Relaxed structures: Mg2YSi2

One point defect at a time was put into Mg2YSi2: Mg vacancy (site 2 of 2); Si-on-Mg antisite (site 2 of 2); Y vacancy. The perfect cell has 30 atoms. Its lattice was held, and the atoms relaxed.

Mg2YSi2 (started in P4/mmm), relaxed in PBEsol (VASP):
{"group": "P2/m", "cell": {"a": 4.138, "b": 4.138, "c": 5.761, "beta": 90.0}, "sites": [["Mg", "1f", 0, 0.5, 0.5], ["Mg", "1g", 0.5, 0, 0.5], ["Si", "2n", 0.4997, 0.5, 0.8024], ["Y", "1a", 0, 0, 0]]}

A neutral Mg vacancy (site 2 of 2) in Mg2YSi2 (P4/mmm), 30-atom cell, relaxed in r2SCAN (VASP):
{"group": "C2/m", "cell": {"a": 14.242, "b": 8.344, "c": 12.273, "beta": 124.27}, "sites": [["Mg", "2c", 0, 0, 0.5], ["Mg", "4g", 0, 0.2711, 0], ["Mg", "4i", 0.1549, 0, 0.1526], ["Mg", "4i", 0.1872, 0.5, 0.1857], ["Mg", "8j", 0.157, 0.2862, 0.6578], ["Si", "8j", 0.0522, 0.2582, 0.3976], ["Si", "8j", 0.1191, 0.2488, 0.268], ["Si", "8j", 0.2193, 0.2504, 0.068], ["Y", "4i", 0.0807, 0, 0.831], ["Y", "4i", 0.0821, 0.5, 0.8367], ["Y", "4i", 0.2458, 0, 0.5002]]}

A neutral Mg vacancy (site 2 of 2) in Mg2YSi2 (P4/mmm), 30-atom cell, relaxed in PBEsol (VASP):
{"group": "C2/m", "cell": {"a": 14.186, "b": 8.276, "c": 12.242, "beta": 124.56}, "sites": [["Mg", "2c", 0, 0, 0.5], ["Mg", "4g", 0, 0.2804, 0], ["Mg", "4i", 0.1491, 0, 0.1471], ["Mg", "4i", 0.1934, 0.5, 0.1919], ["Mg", "8j", 0.157, 0.2937, 0.6576], ["Si", "8j", 0.052, 0.2608, 0.3977], ["Si", "8j", 0.1194, 0.2491, 0.2681], ["Si", "8j", 0.2197, 0.2503, 0.0686], ["Y", "4i", 0.0804, 0, 0.8306], ["Y", "4i", 0.083, 0.5, 0.8375], ["Y", "4i", 0.2444, 0, 0.4996]]}

A neutral Si-on-Mg antisite (site 2 of 2) in Mg2YSi2 (P4/mmm), 30-atom cell, relaxed in r2SCAN (VASP):
{"group": "C2/m", "cell": {"a": 14.242, "b": 8.344, "c": 12.273, "beta": 124.27}, "sites": [["Mg", "2c", 0, 0, 0.5], ["Mg", "4g", 0, 0.2672, 0], ["Mg", "4i", 0.1529, 0, 0.1527], ["Mg", "4i", 0.1766, 0.5, 0.1765], ["Mg", "8j", 0.1649, 0.2651, 0.6647], ["Si", "2d", 0, 0.5, 0.5], ["Si", "8j", 0.0498, 0.2519, 0.4001], ["Si", "8j", 0.1175, 0.2498, 0.2693], ["Si", "8j", 0.2177, 0.2488, 0.0671], ["Y", "4i", 0.0832, 0, 0.8309], ["Y", "4i", 0.0832, 0.5, 0.8336], ["Y", "4i", 0.2482, 0, 0.5001]]}

A neutral Si-on-Mg antisite (site 2 of 2) in Mg2YSi2 (P4/mmm), 30-atom cell, relaxed in PBEsol (VASP):
{"group": "C2/m", "cell": {"a": 14.186, "b": 8.276, "c": 12.242, "beta": 124.56}, "sites": [["Mg", "2c", 0, 0, 0.5], ["Mg", "4g", 0, 0.2737, 0], ["Mg", "4i", 0.1491, 0, 0.1491], ["Mg", "4i", 0.1806, 0.5, 0.1805], ["Mg", "8j", 0.1655, 0.2697, 0.6653], ["Si", "2d", 0, 0.5, 0.5], ["Si", "8j", 0.0498, 0.2553, 0.4004], ["Si", "8j", 0.1171, 0.2497, 0.2688], ["Si", "8j", 0.2175, 0.2486, 0.0669], ["Y", "4i", 0.0829, 0, 0.8301], ["Y", "4i", 0.0833, 0.5, 0.8343], ["Y", "4i", 0.2473, 0, 0.5004]]}

A neutral Y vacancy in Mg2YSi2 (P4/mmm), 30-atom cell, relaxed in r2SCAN (VASP):
{"group": "C2/m", "cell": {"a": 14.242, "b": 8.344, "c": 12.273, "beta": 124.27}, "sites": [["Mg", "4f", 0.25, 0.25, 0.5], ["Mg", "4i", 0.0838, 0, 0.3291], ["Mg", "4i", 0.0858, 0.5, 0.3349], ["Mg", "4i", 0.2452, 0, 0.9996], ["Mg", "8j", 0.0816, 0.2533, 0.8359], ["Si", "8j", 0.0322, 0.2495, 0.4337], ["Si", "8j", 0.1373, 0.2538, 0.2341], ["Si", "8j", 0.2034, 0.2557, 0.1045], ["Y", "2b", 0, 0.5, 0], ["Y", "4i", 0.1634, 0, 0.6651], ["Y", "4i", 0.1688, 0.5, 0.6701]]}

A neutral Y vacancy in Mg2YSi2 (P4/mmm), 30-atom cell, relaxed in PBEsol (VASP):
{"group": "C2/m", "cell": {"a": 14.186, "b": 8.276, "c": 12.242, "beta": 124.56}, "sites": [["Mg", "4f", 0.25, 0.25, 0.5], ["Mg", "4i", 0.0831, 0, 0.3286], ["Mg", "4i", 0.0863, 0.5, 0.3356], ["Mg", "4i", 0.2436, 0, 0.999], ["Mg", "8j", 0.0815, 0.255, 0.8359], ["Si", "8j", 0.032, 0.2494, 0.4333], ["Si", "8j", 0.1375, 0.2537, 0.2342], ["Si", "8j", 0.2039, 0.2567, 0.1048], ["Y", "2b", 0, 0.5, 0], ["Y", "4i", 0.1625, 0, 0.6645], ["Y", "4i", 0.1673, 0.5, 0.6686]]}
